Relaxed structures from a DFT study of La on Al's site in a stack of amorphous Al2O3 between TiN(001) electrodes

They can include metastable forms and reference structures, such as a clean host or a free molecule. Learned potentials proposed many of the starting structures, and made any amorphous part.

A periodic cell (Al67LaN65O102Ti65), relaxed in r2SCAN:
300
Lattice="10.79 0 0 0 10.79 0 0.0712 -0.8978 25.9764" pbc="T T T"
N 6.674 0.245 0.043
N 8.29 2.742 0.022
Ti 10.271 3.136 0.019
Ti 1.198 5.726 0.021
N 0.829 7.728 0.018
N 9.118 9.375 0.043
Ti 8.693 0.645 0.07
Ti 2.064 1.454 0.085
Ti 5.499 6.535 0.062
N 7.476 6.939 0.079
Ti 9.504 7.347 0.051
Ti 2.897 8.178 0.098
Ti 7.117 9.008 0.128
Ti 0.346 9.721 0.123
Ti 4.635 10.642 0.092
Ti 1.654 3.594 2.038
N 3.739 4.008 2.026
Ti 3.328 6.081 2.012
Ti 6.651 0.283 2.144
N 8.726 0.685 2.145
Ti 10.795 1.113 2.109
N 2.076 1.517 2.097
Ti 4.148 1.934 2.058
N 6.229 2.349 2.07
Ti 8.308 2.763 2.127
N 10.374 3.178 2.078
Ti 5.819 4.426 2.088
N 7.885 4.834 2.099
Ti 9.953 5.24 2.076
N 1.249 5.664 2.061
N 5.405 6.5 2.106
Ti 7.47 6.909 2.148
N 9.55 7.32 2.138
Ti 0.846 7.726 2.124
N 2.91 8.156 2.121
Ti 4.989 8.579 2.089
N 7.061 8.991 2.132
Ti 2.495 10.226 2.085
N 4.572 10.653 2.11
Ti 9.141 9.389 2.172
N 0.425 9.81 2.154
Ti 4.566 -0.127 4.197
N 6.653 0.287 4.242
N 10.798 1.115 4.216
Ti 2.081 1.525 4.177
N 4.161 1.949 4.18
Ti 6.242 2.363 4.21
N 8.312 2.774 4.209
Ti 10.381 3.194 4.187
N 1.667 3.605 4.176
Ti 3.741 4.024 4.166
N 5.816 4.437 4.178
Ti 7.89 4.848 4.219
N 9.967 5.261 4.193
Ti 1.258 5.684 4.197
N 3.324 6.093 4.179
Ti 5.386 6.513 4.196
N 7.478 6.927 4.241
N 0.834 7.75 4.246
Ti 2.914 8.167 4.202
N 4.99 8.586 4.203
Ti 0.431 9.823 4.238
N 2.499 10.244 4.206
Ti 8.735 0.702 4.251
Ti 9.556 7.332 4.257
Ti 7.062 9.001 4.261
N 9.136 9.415 4.278
N 3.742 4.03 6.249
N 4.574 -0.112 6.292
Ti 6.664 0.281 6.341
Ti 0.019 1.132 6.326
N 2.088 1.541 6.284
Ti 4.154 1.974 6.29
N 6.243 2.374 6.277
Ti 8.323 2.786 6.311
N 10.394 3.208 6.328
Ti 1.678 3.625 6.307
Ti 5.797 4.447 6.266
N 7.899 4.869 6.3
Ti 9.998 5.289 6.308
N 1.254 5.689 6.303
Ti 3.315 6.083 6.333
N 5.394 6.525 6.292
Ti 7.48 6.96 6.348
N 2.907 8.174 6.316
Ti 4.98 8.599 6.33
N 7.063 9.013 6.345
Ti 2.498 10.252 6.333
N 8.736 0.717 6.358
N 9.553 7.351 6.356
Ti 0.828 7.753 6.365
Ti 9.143 9.43 6.381
N 0.426 9.838 6.351
Ti 4.508 -0.132 8.321
Ti 2.032 1.479 8.327
Ti 6.313 2.466 8.282
Ti 3.831 4.036 8.276
Ti 7.906 4.825 8.313
Ti 1.213 5.707 8.34
Ti 5.394 6.518 8.309
Ti 8.822 0.802 8.384
N 4.169 2.004 8.423
Ti 10.324 3.248 8.409
N 5.838 4.459 8.383
N 9.962 5.306 8.417
Ti 9.549 7.305 8.367
Ti 2.939 8.214 8.37
Ti 6.972 9.023 8.374
Ti 0.486 9.885 8.384
N 6.704 0.324 8.541
N 0.027 1.147 8.486
N 8.33 2.809 8.481
N 1.67 3.633 8.459
N 3.358 6.078 8.525
N 4.972 8.612 8.489
N 2.506 10.254 8.503
N 7.461 6.941 8.587
N 0.781 7.765 8.637
N 9.156 9.449 8.63
O 4.759 0.32 10.296
O 3.651 3.928 10.348
Al 6.621 0.544 10.435
O 2.214 1.653 10.417
Al 4.164 2.082 10.421
Al 1.691 3.627 10.393
O 6.132 2.376 10.47
O 10.635 3.606 10.522
O 7.847 5.076 10.526
Al 3.488 5.964 10.469
Al 7.164 6.877 10.479
O 2.646 7.815 10.456
O 7.242 8.835 10.509
O 5.364 6.471 10.65
Al 9.139 9.453 10.599
O 8.549 0.484 10.745
O 1.575 5.568 10.662
Al 0.803 7.884 10.655
O 0.353 9.813 10.709
O 9.742 7.625 10.86
Al 6.85 3.76 11.273
Al 9.347 4.434 11.319
Al 1.133 0.55 11.372
La 3.754 9.465 11.427
O 8.354 3.037 11.943
O 6.448 -0.057 12.148
Al 9.047 1.417 12.232
O 1.98 3.47 12.151
O 10.82 1.566 12.288
O 4.376 1.934 12.321
O 3.519 5.97 12.329
O 7.367 7.099 12.313
Al 6.927 8.972 12.319
Al 1.755 5.753 12.466
O 2.21 -0.038 12.621
O 6.033 4.609 12.589
Al 5.327 6.412 12.592
O 0.959 7.441 12.615
O 8.74 9.23 12.551
O 9.511 5.545 12.741
Al 9.162 7.361 12.7
O 5.283 8.349 12.651
Al 3.318 3.003 13.133
Al 5.531 0.911 13.27
Al 0.724 2.887 13.353
O 0.963 4.809 13.731
O 8.895 0.664 13.87
O 4.51 -0.233 14.102
O 6.504 2.066 14.083
Al 5.978 3.674 14.083
O 3.013 8.606 14.225
Al 2.716 -0.374 14.286
O 9.932 3.071 14.291
Al 10.124 4.846 14.292
Al 1.297 8.147 14.252
O 2.132 2.443 14.378
O 4.221 3.848 14.406
O 5.163 6.767 14.391
Al 8.624 9.719 14.385
O 9.347 8.009 14.548
Al 4.87 8.594 14.457
O 6.832 9.377 14.602
O 0.868 9.83 14.797
Al 9.099 1.702 15.317
O 0.801 6.974 15.448
O 6.388 4.643 15.469
Al 4.755 5.546 15.542
Al 2.6 3.714 15.601
O 9.232 5.539 15.602
O 3.006 5.436 15.791
O 2.695 0.43 15.934
Al 9.93 7.151 16.107
O 8.444 -0.118 16.18
Al 0.955 0.047 16.209
O 0.951 4.073 16.244
O 4.913 8.923 16.305
Al 6.435 9.998 16.279
O 10.619 1.431 16.358
O 8.134 2.834 16.418
Al 7.916 4.684 16.381
O 5.797 0.922 16.662
Al 4.026 1.221 16.832
Al 1.661 5.954 16.838
O 3.495 2.93 16.983
O 4.957 6.223 17.171
O 9.903 8.585 17.231
Al 0.316 2.882 17.32
Al 6.812 2.166 17.468
O 2.388 7.648 17.507
Al 4.144 7.782 17.468
O 7.657 5.678 17.741
O 0.122 6.46 17.742
O 7.087 9.37 17.85
Al 8.809 9.858 17.787
O 1.098 10.128 17.826
Al 0.775 8.28 18.09
O 5.978 3.537 18.183
Al 6.058 5.345 18.23
O 3.797 0.609 18.431
O 1.494 2.15 18.44
O 10.026 3.733 18.445
O 1.939 4.934 18.398
Al 2.046 0.499 18.736
Al 2.806 3.439 18.684
O 7.886 1.403 18.757
Al 0.206 5.244 19.133
O 4.787 7.936 19.113
Al 6.286 8.801 19.328
Al 8.887 2.773 19.408
O 9.3 9.915 19.531
O 5.409 5.407 19.862
O 0.495 8.255 19.856
O 5.719 1.822 20.146
O 9.635 6.142 20.056
O 5.717 -0.573 20.157
Al 4.298 0.673 20.25
Al 6.96 0.675 20.218
O 3.727 3.221 20.157
Al 5.715 3.599 20.207
O 7.723 3.81 20.194
O 7.545 7.967 20.181
Al 9.438 7.982 20.241
O 2.454 0.213 20.331
O 9.99 1.901 20.478
Al 4.493 6.781 20.522
O 0.888 4.431 20.654
O 2.772 6.712 20.709
Al 9.645 0.191 20.962
Al 8.623 5.086 21.051
Al 1.713 8.019 21.155
Al 0.169 3.022 21.549
O 7.963 0.281 21.59
O 5.348 7.564 21.855
Al 2.014 0.367 22.017
O 3.972 1.064 22.022
O 5.553 3.664 22.03
Al 1.627 5.395 21.968
Al 7.27 7.681 21.967
O 9.165 8.2 21.998
O 0.167 0.015 22.053
O 1.726 2.305 22.074
Al 3.756 3.07 22.054
O 9.636 4.083 22.09
O 7.468 5.899 22.061
O 2.369 9.301 22.118
O 0.817 6.938 22.247
O 3.215 4.819 22.462
Al 6.585 4.675 23.075
Al 10.343 7.679 23.228
Al 7.397 -0.229 23.304
O 6.832 8.796 23.353
O 0.942 4.425 23.583
Al 5.06 8.142 23.594
Al 4.425 0.873 23.803
O 6.212 0.965 23.832
Al 10.723 0.132 23.9
O 1.979 0.345 23.884
O 10.677 2.026 23.919
O 3.557 2.642 23.861
Al 1.62 2.662 23.928
Al 9.772 4.516 23.853
Al 3.719 5.638 23.921
O 5.473 5.747 23.933
O 3.3 7.401 23.867
Al 2.457 9.194 23.916
O 4.298 9.771 23.914
O 8.964 -0.219 24.027
O 7.957 4.069 23.998
O 9.638 6.312 24.013
O 0.501 8.984 24.017
N 3.379 5.185 25.715
N 4.234 0.991 25.835
N 10.013 4.32 25.831
N 5.13 7.726 25.821
N 10.855 0.168 25.938
N 1.724 2.674 25.863
Ti 3.9 3.082 25.947
N 5.88 3.517 25.917
N 2.539 9.291 25.905
Ti 6.377 1.431 25.952
Ti 7.883 3.903 25.964

A periodic cell (Al67LaN65O102Ti65), relaxed in r2SCAN:
300
Lattice="10.79 0 0 0 10.79 0 0.0712 -0.8978 25.9764" pbc="T T T"
N 6.673 0.234 0.039
N 8.29 2.728 0.018
Ti 10.272 3.122 0.013
Ti 1.202 5.711 0.015
Ti 9.504 7.333 0.044
N 0.829 7.715 0.009
N 9.118 9.36 0.029
Ti 8.693 0.63 0.061
Ti 2.065 1.448 0.08
Ti 5.497 6.516 0.059
N 7.475 6.922 0.073
Ti 2.893 8.168 0.091
Ti 7.117 8.994 0.123
Ti 0.345 9.711 0.113
Ti 4.635 10.637 0.089
Ti 1.651 3.572 2.033
N 3.736 3.989 2.027
Ti 3.326 6.061 2.005
Ti 6.645 0.262 2.139
N 8.723 0.663 2.135
Ti 10.792 1.093 2.1
N 2.072 1.497 2.093
Ti 4.142 1.915 2.054
N 6.225 2.328 2.068
Ti 8.305 2.74 2.122
N 10.371 3.156 2.07
Ti 5.816 4.406 2.086
N 7.881 4.812 2.095
Ti 9.947 5.217 2.072
N 1.245 5.643 2.054
N 5.401 6.479 2.105
Ti 7.464 6.887 2.143
N 9.545 7.298 2.127
Ti 0.843 7.707 2.115
N 2.906 8.136 2.114
Ti 4.984 8.559 2.083
N 7.056 8.97 2.126
N 0.421 9.789 2.142
Ti 2.493 10.207 2.078
N 4.568 10.633 2.107
Ti 9.135 9.368 2.162
N 6.644 0.257 4.236
Ti 8.726 0.671 4.242
N 10.789 1.085 4.208
Ti 2.072 1.497 4.173
N 4.153 1.92 4.179
Ti 6.232 2.335 4.21
N 8.303 2.744 4.204
Ti 10.373 3.162 4.178
N 1.659 3.575 4.173
Ti 3.734 3.995 4.168
N 5.807 4.407 4.182
Ti 7.878 4.817 4.215
N 9.958 5.23 4.182
Ti 1.253 5.652 4.191
N 3.317 6.063 4.178
Ti 5.378 6.481 4.196
N 7.468 6.895 4.238
Ti 9.545 7.3 4.244
N 0.826 7.718 4.231
Ti 2.908 8.135 4.197
N 4.981 8.555 4.2
Ti 0.423 9.792 4.227
N 2.491 10.214 4.199
Ti 4.556 10.634 4.194
Ti 7.051 8.969 4.254
N 9.126 9.383 4.265
N 4.561 -0.151 6.29
Ti 6.649 0.242 6.336
N 8.72 0.674 6.346
Ti 10.794 1.09 6.32
N 2.075 1.502 6.277
Ti 4.143 1.94 6.293
N 6.229 2.337 6.277
Ti 8.309 2.744 6.302
N 10.381 3.165 6.32
Ti 1.665 3.584 6.304
N 3.73 3.993 6.258
Ti 5.784 4.411 6.276
N 7.885 4.827 6.305
Ti 9.984 5.241 6.291
N 1.242 5.649 6.291
Ti 3.308 6.043 6.338
N 5.383 6.485 6.305
Ti 7.466 6.915 6.348
N 9.54 7.306 6.339
Ti 0.816 7.712 6.343
N 2.894 8.134 6.307
Ti 4.966 8.558 6.333
N 7.048 8.972 6.34
N 0.411 9.797 6.325
Ti 2.483 10.215 6.329
Ti 9.126 9.387 6.364
Ti 4.488 -0.179 8.315
Ti 2.009 1.446 8.319
Ti 6.299 2.433 8.284
Ti 3.798 3.998 8.288
Ti 7.9 4.779 8.325
Ti 1.197 5.645 8.315
Ti 5.393 6.475 8.337
Ti 9.527 7.243 8.344
Ti 8.803 0.747 8.376
N 4.15 1.966 8.429
Ti 10.3 3.196 8.415
N 5.821 4.417 8.4
N 9.951 5.252 8.389
Ti 2.92 8.163 8.356
Ti 6.961 8.962 8.371
Ti 0.463 9.819 8.351
N 6.675 0.276 8.511
N 10.797 1.089 8.487
N 8.313 2.758 8.467
N 1.649 3.593 8.471
N 3.343 6.029 8.544
N 4.954 8.568 8.498
N 2.481 10.207 8.504
N 7.457 6.881 8.605
N 0.763 7.696 8.583
N 9.127 9.378 8.582
O 4.76 0.266 10.294
Al 6.599 0.502 10.4
O 2.187 1.62 10.4
Al 4.142 2.031 10.396
Al 1.617 3.585 10.434
O 3.566 3.883 10.421
O 2.589 7.758 10.426
O 6.133 2.349 10.474
O 10.573 3.523 10.471
Al 3.462 5.911 10.487
Al 7.231 6.811 10.528
O 7.265 8.763 10.532
O 8.496 0.4 10.634
O 7.897 5.011 10.607
Al 0.768 7.798 10.592
Al 9.125 9.361 10.556
O 0.281 9.665 10.573
O 5.402 6.456 10.674
O 1.544 5.526 10.753
O 9.725 7.51 10.825
Al 1.109 0.367 11.155
Al 6.853 3.714 11.34
Al 9.395 4.338 11.443
La 3.811 9.327 11.384
O 8.344 2.942 11.996
O 10.672 1.226 12.076
O 6.54 -0.043 12.151
Al 8.902 1.25 12.172
O 4.328 1.878 12.242
O 1.684 3.325 12.225
O 3.529 6.068 12.319
O 2.153 -0.267 12.409
O 7.485 7.043 12.368
Al 7.013 8.937 12.353
Al 1.775 5.842 12.546
O 8.826 9.209 12.544
O 5.976 4.606 12.612
Al 5.332 6.422 12.611
Al 9.322 7.256 12.733
O 0.873 7.471 12.661
O 5.365 8.354 12.674
O 9.856 5.418 12.823
Al 3.118 2.769 13.045
Al 5.522 0.915 13.205
Al 0.617 2.292 13.23
O 8.868 0.655 13.882
O 4.472 -0.191 14.029
O 1.496 4.936 14.02
O 2.063 1.752 14.09
O 6.394 2.112 14.055
Al 5.742 3.671 14.084
Al 2.635 -0.159 14.165
O 10.114 2.946 14.231
O 2.987 8.706 14.207
O 3.956 3.686 14.287
Al 1.29 8.252 14.262
O 5.159 6.851 14.413
Al 4.814 8.698 14.446
Al 8.677 9.691 14.381
Al 10.598 4.669 14.509
O 9.394 7.989 14.577
O 6.876 9.42 14.604
O 0.811 9.935 14.763
Al 9.122 1.652 15.343
Al 2.587 4.008 15.451
O 6.281 4.643 15.455
O 9.387 5.465 15.54
O 0.894 7.095 15.534
Al 4.901 5.789 15.712
O 2.739 0.361 16.012
O 3.18 5.571 15.989
O 0.899 4.013 16.1
Al 9.974 7.127 16.122
O 8.466 -0.076 16.202
Al 0.996 0.068 16.225
Al 7.951 4.694 16.217
O 8.136 2.86 16.331
O 4.921 9.03 16.298
Al 6.467 10.066 16.267
O 10.631 1.431 16.4
O 5.812 0.99 16.643
Al 4.026 1.294 16.788
O 3.441 2.999 16.861
Al 1.799 6.175 16.947
O 9.897 8.594 17.248
Al 0.364 2.89 17.314
O 5.158 6.46 17.286
Al 6.821 2.238 17.44
Al 4.204 7.959 17.539
O 7.763 5.686 17.597
O 2.447 7.771 17.621
O 0.182 6.519 17.77
Al 8.817 9.88 17.792
O 1.085 -0.617 17.861
O 7.089 9.416 17.853
Al 0.759 8.363 18.129
O 5.995 3.623 18.161
O 1.927 4.93 18.326
Al 6.214 5.421 18.263
O 3.842 0.739 18.43
O 1.533 2.187 18.442
O 10.064 3.762 18.411
Al 2.86 3.464 18.605
Al 2.096 0.539 18.72
O 7.899 1.477 18.732
Al 0.217 5.262 19.117
O 4.777 8.082 19.199
Al 8.915 2.827 19.38
Al 6.321 8.877 19.361
O 9.293 9.945 19.535
O 5.481 5.494 19.861
O 0.488 8.297 19.887
O 9.642 6.164 20.044
O 5.738 1.894 20.129
O 3.749 3.309 20.119
O 5.768 -0.492 20.181
Al 4.336 0.72 20.24
Al 6.994 0.768 20.218
Al 5.701 3.666 20.187
O 7.75 3.875 20.153
O 7.552 7.98 20.186
O 2.501 0.212 20.311
Al 9.444 8.004 20.253
O 10.009 1.934 20.448
Al 4.513 6.837 20.529
O 0.901 4.461 20.635
O 2.788 6.731 20.691
Al 9.662 0.231 20.949
Al 8.647 5.112 21.062
Al 1.726 8.031 21.157
Al 0.193 3.044 21.524
O 7.99 0.346 21.59
O 5.364 7.574 21.883
O 0.184 0.033 22.035
Al 2.032 0.374 21.996
O 3.994 1.103 22.006
Al 3.769 3.095 22.042
O 5.561 3.698 22.011
Al 1.635 5.403 21.968
Al 7.279 7.692 21.982
O 9.169 8.202 22.009
O 1.741 2.316 22.051
O 9.652 4.087 22.08
O 7.487 5.913 22.074
O 2.384 9.313 22.114
O 0.83 6.946 22.245
O 3.223 4.834 22.456
Al 6.599 4.682 23.074
Al 10.351 7.676 23.231
Al 7.408 -0.207 23.292
O 6.843 8.82 23.354
O 0.951 4.418 23.57
Al 5.07 8.155 23.612
Al 4.428 0.885 23.796
O 6.216 0.975 23.829
Al 9.782 4.501 23.85
Al 10.731 0.134 23.888
O 1.992 0.361 23.869
O 10.683 2.026 23.911
Al 1.629 2.652 23.918
O 3.564 2.653 23.854
Al 3.728 5.642 23.919
O 5.481 5.734 23.939
O 3.306 7.404 23.863
Al 2.465 9.2 23.911
O 4.301 9.782 23.91
O 8.974 -0.219 24.017
O 7.966 4.055 23.989
O 9.65 6.299 24.004
O 0.51 8.989 24.005
N 3.38 5.178 25.709
N 4.234 0.985 25.83
N 10.015 4.306 25.825
N 5.132 7.721 25.806
N 10.858 0.157 25.928
Ti 6.376 1.42 25.95
N 1.726 2.664 25.856
Ti 3.899 3.074 25.946
N 5.881 3.503 25.916
N 2.539 9.284 25.896
Ti 7.882 3.889 25.96

A periodic cell (Al67LaN65O102Ti65), relaxed in r2SCAN:
300
Lattice="10.79 0 0 0 10.79 0 0.0712 -0.8978 25.9764" pbc="T T T"
N 6.677 0.238 0.039
N 8.293 2.734 0.019
Ti 10.275 3.128 0.014
Ti 1.202 5.717 0.018
Ti 9.507 7.339 0.047
N 0.832 7.721 0.013
N 9.12 9.367 0.035
Ti 8.696 0.636 0.063
Ti 2.069 1.45 0.081
Ti 5.5 6.527 0.061
N 7.478 6.93 0.076
Ti 2.901 8.172 0.094
Ti 7.119 8.999 0.128
Ti 0.349 9.715 0.117
Ti 4.639 10.637 0.088
Ti 1.658 3.581 2.034
N 3.742 3.997 2.026
Ti 3.333 6.069 2.009
Ti 6.653 0.271 2.141
N 8.729 0.673 2.139
Ti 0.008 1.101 2.104
N 2.079 1.505 2.094
Ti 4.15 1.923 2.055
N 6.232 2.337 2.069
Ti 8.311 2.75 2.124
N 10.378 3.166 2.072
Ti 5.822 4.414 2.087
N 7.888 4.822 2.097
Ti 9.955 5.227 2.074
N 1.252 5.652 2.057
N 5.408 6.488 2.106
Ti 7.472 6.896 2.146
N 9.553 7.308 2.132
Ti 0.85 7.715 2.118
N 2.914 8.144 2.117
Ti 4.992 8.567 2.087
N 7.064 8.979 2.13
N 0.428 9.798 2.147
Ti 2.499 10.215 2.081
N 4.575 10.641 2.108
Ti 9.143 9.377 2.167
Ti 4.569 -0.143 4.196
N 6.656 0.27 4.24
Ti 8.737 0.684 4.247
N 0.011 1.098 4.21
Ti 2.084 1.509 4.174
N 4.164 1.932 4.18
Ti 6.244 2.347 4.211
N 8.315 2.757 4.207
Ti 10.384 3.176 4.181
N 1.671 3.588 4.174
Ti 3.745 4.007 4.169
N 5.819 4.42 4.182
Ti 7.891 4.831 4.217
N 9.97 5.243 4.187
Ti 1.263 5.665 4.193
N 3.329 6.076 4.18
Ti 5.39 6.494 4.198
N 7.48 6.909 4.241
N 0.837 7.732 4.238
Ti 2.919 8.149 4.199
N 4.993 8.568 4.204
Ti 0.434 9.805 4.232
N 2.503 10.227 4.201
Ti 9.558 7.314 4.25
Ti 7.064 8.983 4.259
N 9.139 9.397 4.272
N 4.578 -0.135 6.293
Ti 6.666 0.258 6.341
Ti 0.02 1.109 6.321
N 2.091 1.519 6.278
Ti 4.158 1.954 6.293
N 6.245 2.353 6.28
Ti 8.324 2.761 6.307
N 10.396 3.184 6.324
Ti 1.68 3.602 6.305
N 3.745 4.008 6.256
Ti 5.801 4.426 6.275
N 7.902 4.845 6.305
Ti 10.001 5.262 6.297
N 1.259 5.667 6.295
Ti 3.323 6.06 6.337
N 5.399 6.501 6.301
N 9.557 7.327 6.348
N 2.912 8.151 6.312
Ti 4.984 8.575 6.335
N 7.066 8.99 6.346
N 0.428 9.815 6.337
Ti 2.501 10.23 6.328
N 8.737 0.693 6.353
Ti 7.483 6.934 6.35
Ti 0.832 7.73 6.354
Ti 9.144 9.406 6.374
Ti 4.509 -0.157 8.321
Ti 2.031 1.454 8.321
Ti 6.315 2.444 8.287
Ti 3.826 4.009 8.284
Ti 7.92 4.799 8.322
Ti 1.214 5.676 8.325
Ti 5.41 6.491 8.329
Ti 8.823 0.769 8.382
N 4.171 1.98 8.431
Ti 10.318 3.219 8.414
N 5.843 4.433 8.4
N 9.97 5.277 8.397
Ti 9.552 7.273 8.355
Ti 2.943 8.188 8.363
Ti 6.979 8.987 8.378
Ti 0.487 9.852 8.367
N 6.699 0.295 8.535
N 0.027 1.115 8.482
N 8.331 2.779 8.476
N 1.669 3.611 8.464
N 3.363 6.049 8.535
N 4.976 8.586 8.498
N 2.506 10.226 8.495
N 7.475 6.907 8.597
N 0.787 7.73 8.611
N 9.158 9.412 8.614
O 4.761 0.291 10.308
Al 6.618 0.517 10.425
O 2.218 1.607 10.394
Al 4.15 2.049 10.42
Al 1.65 3.609 10.399
O 3.61 3.898 10.393
O 2.637 7.789 10.444
O 6.144 2.353 10.482
O 10.603 3.554 10.492
Al 3.49 5.93 10.469
Al 7.228 6.834 10.508
O 7.272 8.788 10.525
O 7.921 5.044 10.576
Al 0.801 7.848 10.618
Al 9.145 9.4 10.588
O 8.534 0.438 10.7
O 1.564 5.549 10.708
O 5.41 6.45 10.655
O 0.355 9.739 10.651
O 9.754 7.568 10.845
Al 1.154 0.45 11.284
Al 6.889 3.731 11.285
Al 9.41 4.392 11.432
La 3.8 9.391 11.421
O 8.37 2.989 11.985
O 6.484 -0.069 12.151
Al 8.995 1.333 12.201
O 10.769 1.363 12.209
O 1.817 3.352 12.154
O 4.337 1.932 12.307
O 3.542 6.001 12.304
O 7.463 7.055 12.347
Al 6.99 8.941 12.339
Al 1.779 5.839 12.501
O 2.221 -0.086 12.575
O 6.041 4.598 12.576
Al 5.346 6.39 12.593
O 0.938 7.487 12.631
O 8.8 9.218 12.552
Al 9.271 7.291 12.734
O 5.345 8.319 12.658
O 9.798 5.483 12.822
Al 3.252 3.015 13.076
Al 5.512 0.907 13.232
Al 0.71 2.545 13.301
O 8.878 0.668 13.874
O 1.383 4.912 13.923
O 4.521 -0.265 14.056
O 6.433 2.071 14.079
Al 5.902 3.674 14.066
O 10.073 3.026 14.247
O 3.015 8.599 14.223
Al 2.731 -0.373 14.258
O 4.139 3.909 14.332
Al 1.288 8.176 14.272
O 2.132 2.358 14.358
O 5.163 6.763 14.395
Al 8.655 9.711 14.387
Al 10.525 4.764 14.523
Al 4.88 8.589 14.452
O 9.384 8.014 14.57
O 6.865 9.375 14.61
O 0.873 9.867 14.786
Al 9.132 1.684 15.322
Al 2.508 3.855 15.429
O 6.357 4.624 15.458
O 0.821 7.016 15.497
O 9.311 5.516 15.563
Al 4.77 5.576 15.582
O 2.733 0.401 15.925
O 3.047 5.484 15.914
O 0.827 4.125 16.147
Al 9.928 7.148 16.127
O 8.477 -0.086 16.183
Al 0.991 0.069 16.207
Al 7.944 4.696 16.286
O 4.92 8.948 16.292
Al 6.434 10.024 16.266
O 10.652 1.451 16.36
O 8.156 2.847 16.363
O 5.797 0.952 16.639
Al 4.018 1.291 16.787
O 3.425 2.982 16.879
Al 1.707 6.055 16.904
O 5.035 6.291 17.184
O 9.902 8.6 17.244
Al 0.333 2.918 17.312
Al 6.827 2.195 17.429
Al 4.172 7.821 17.476
O 2.41 7.695 17.557
O 7.709 5.673 17.669
O 0.139 6.499 17.774
O 7.092 9.398 17.837
Al 8.814 9.882 17.784
O 1.109 10.155 17.828
Al 0.769 8.325 18.11
O 5.981 3.558 18.155
Al 6.122 5.364 18.215
O 3.806 0.712 18.412
O 1.499 2.176 18.426
O 10.031 3.749 18.437
O 1.895 4.903 18.356
Al 2.837 3.446 18.618
Al 2.064 0.533 18.726
O 7.89 1.434 18.733
Al 0.196 5.252 19.136
O 4.794 7.982 19.122
Al 6.3 8.833 19.324
Al 8.891 2.794 19.395
O 9.297 9.938 19.528
O 5.444 5.44 19.839
O 0.491 8.286 19.872
O 5.728 -0.536 20.138
O 5.733 1.855 20.145
O 3.734 3.257 20.122
O 9.631 6.155 20.058
Al 4.313 0.709 20.232
Al 6.973 0.709 20.205
Al 5.712 3.629 20.19
O 7.728 3.836 20.174
O 7.55 7.983 20.175
Al 9.44 7.997 20.243
O 2.479 0.211 20.313
O 9.992 1.916 20.465
Al 4.505 6.8 20.506
O 0.883 4.448 20.653
O 2.783 6.726 20.681
Al 9.65 0.209 20.956
Al 8.626 5.096 21.054
Al 1.724 8.024 21.151
Al 0.173 3.03 21.54
O 7.968 0.304 21.582
O 5.354 7.569 21.85
O 0.176 0.024 22.041
Al 2.026 0.37 22.001
O 3.98 1.083 22.007
Al 3.758 3.085 22.039
O 5.55 3.687 22.014
Al 1.618 5.392 21.978
Al 7.273 7.689 21.963
O 9.166 8.204 22
O 1.732 2.311 22.058
O 9.634 4.081 22.087
O 7.471 5.908 22.063
O 2.378 9.307 22.113
O 0.827 6.944 22.244
O 3.214 4.83 22.454
Al 6.588 4.681 23.071
Al 10.347 7.679 23.225
Al 7.401 -0.219 23.294
O 6.832 8.808 23.342
O 0.942 4.419 23.573
Al 5.062 8.152 23.582
Al 4.428 0.881 23.794
O 6.215 0.97 23.828
Al 10.729 0.131 23.891
O 1.987 0.354 23.874
O 10.681 2.024 23.912
O 3.561 2.649 23.852
Al 1.626 2.653 23.92
Al 9.771 4.51 23.851
Al 3.724 5.641 23.916
O 5.477 5.746 23.933
O 3.308 7.404 23.861
Al 2.462 9.198 23.91
O 4.301 9.777 23.907
O 8.969 -0.22 24.018
O 7.956 4.065 23.994
O 9.645 6.307 24.006
O 0.507 8.987 24.009
N 3.381 5.181 25.709
N 4.237 0.988 25.83
N 10.016 4.313 25.826
N 5.132 7.721 25.822
N 10.859 0.162 25.93
Ti 6.379 1.423 25.949
N 1.727 2.668 25.857
Ti 3.903 3.077 25.944
N 5.883 3.509 25.917
N 2.542 9.287 25.898
Ti 7.884 3.895 25.962
